Relaxed structures: R-3m RbPrSe2(0001) on P63/mmc BN(0001)

2 cells of RbPrSe2(0001) on 6 of BN(0001), with [11-20] along [1-100]; the film is strained by −1.0% and −1.0% in the plane and +0.9% along its normal. The learned potential PET-MAD placed the film on the substrate, for up to three pairs of terminations. DFT then relaxed up to 6 Å on each side of the interface, with the rest of the substrate held and the rest of the film rigid, and the same atoms of each slab alone.

The interface (36 B, 36 N, 6 Pr, 6 Rb and 12 Se atoms), relaxed in r2SCAN+rVV10:
96
Lattice="0 4.3341 0 -7.5069 0 0 0 0 57.6" pbc="T T F"
N -6.239 0.723 7.167
N -3.737 0.723 7.167
N -1.235 0.723 7.167
B -7.49 1.445 7.167
B -4.988 1.445 7.167
B -2.486 1.445 7.167
N -7.49 2.89 7.167
N -4.988 2.89 7.167
N -2.486 2.89 7.167
B -6.239 3.612 7.167
B -3.737 3.612 7.167
B -1.234 3.612 7.167
B -6.265 0.713 10.49
B -3.763 0.713 10.49
B -1.261 0.713 10.49
N -5.014 1.436 10.49
N -2.512 1.436 10.49
N -0.01 1.436 10.49
B -5.014 2.88 10.49
B -2.512 2.88 10.49
B -0.01 2.88 10.49
N -6.266 3.603 10.49
N -3.763 3.603 10.49
N -1.261 3.603 10.49
N -6.256 0.722 13.859
N -3.753 0.722 13.859
N -1.251 0.722 13.859
B -5.005 1.445 13.859
B -2.502 1.445 13.859
B 0 1.445 13.859
N -5.005 2.889 13.859
N -2.502 2.889 13.859
N 0 2.889 13.859
B -6.256 3.612 13.859
B -3.753 3.612 13.859
B -1.251 3.612 13.859
B -6.256 0.722 17.094
B -3.753 0.722 17.094
B -1.251 0.722 17.094
N -5.005 1.445 17.094
N -2.502 1.445 17.094
N 0 1.445 17.094
B -5.005 2.889 17.094
B -2.502 2.889 17.094
B 0 2.889 17.094
N -6.256 3.612 17.094
N -3.753 3.612 17.094
N -1.251 3.612 17.094
N -6.249 0.714 20.431
N -3.747 0.715 20.43
N -1.245 0.715 20.431
B -7.5 1.437 20.43
B -4.998 1.437 20.431
B -2.496 1.437 20.431
N -7.5 2.881 20.431
N -4.998 2.882 20.43
N -2.496 2.882 20.43
B -6.249 3.604 20.43
B -3.747 3.604 20.431
B -1.245 3.604 20.43
B -6.247 0.702 23.753
B -3.749 0.7 23.776
B -1.251 0.703 23.755
N -7.502 1.424 23.761
N -5 1.424 23.766
N -2.498 1.424 23.766
B -7.502 2.871 23.757
B -4.997 2.868 23.772
B -2.501 2.868 23.774
N -6.251 3.592 23.767
N -3.749 3.591 23.769
N -1.246 3.592 23.771
Rb -7.482 0.647 27.031
Se -2.454 0.654 29.047
Se -6.2 2.818 29.024
Pr -4.928 0.653 30.663
Pr -1.219 2.821 30.695
Se -7.438 0.654 32.322
Se -3.716 2.82 32.324
Rb -2.448 0.654 34.669
Rb -6.201 2.821 34.669
Se -4.951 0.655 37.021
Se -1.198 2.822 37.021
Pr -7.452 0.654 38.667
Pr -3.699 2.821 38.667
Se -2.447 0.654 40.313
Se -6.2 2.821 40.313
Rb -4.95 0.654 42.664
Rb -1.197 2.821 42.664
Se -7.453 0.655 45.016
Se -3.7 2.822 45.016
Pr -2.47 0.653 46.69
Pr -6.183 2.821 46.666
Se -4.944 0.654 48.317
Se -1.196 2.82 48.344
Rb -7.433 0.649 50.384

The strained slab of R-3m RbPrSe2(0001) alone (6 Pr, 6 Rb and 12 Se atoms), relaxed in r2SCAN+rVV10:
24
Lattice="0 4.3341 0 -7.5069 0 0 0 0 38.4" pbc="T T F"
Rb -7.475 0.657 7.55
Se -6.197 2.824 9.543
Se -2.44 0.656 9.575
Pr -4.92 0.657 11.182
Pr -1.21 2.824 11.222
Se -7.426 0.656 12.842
Se -3.71 2.824 12.84
Rb -2.438 0.655 15.19
Rb -6.192 2.822 15.19
Se -4.942 0.656 17.542
Se -1.188 2.823 17.542
Pr -7.443 0.655 19.188
Pr -3.689 2.822 19.188
Se -2.438 0.655 20.834
Se -6.191 2.822 20.834
Rb -4.941 0.655 23.185
Rb -1.187 2.822 23.185
Se -7.444 0.656 25.537
Se -3.691 2.823 25.537
Pr -2.46 0.654 27.212
Pr -6.173 2.821 27.188
Se -4.935 0.655 28.838
Se -1.187 2.821 28.865
Rb -7.423 0.65 30.905
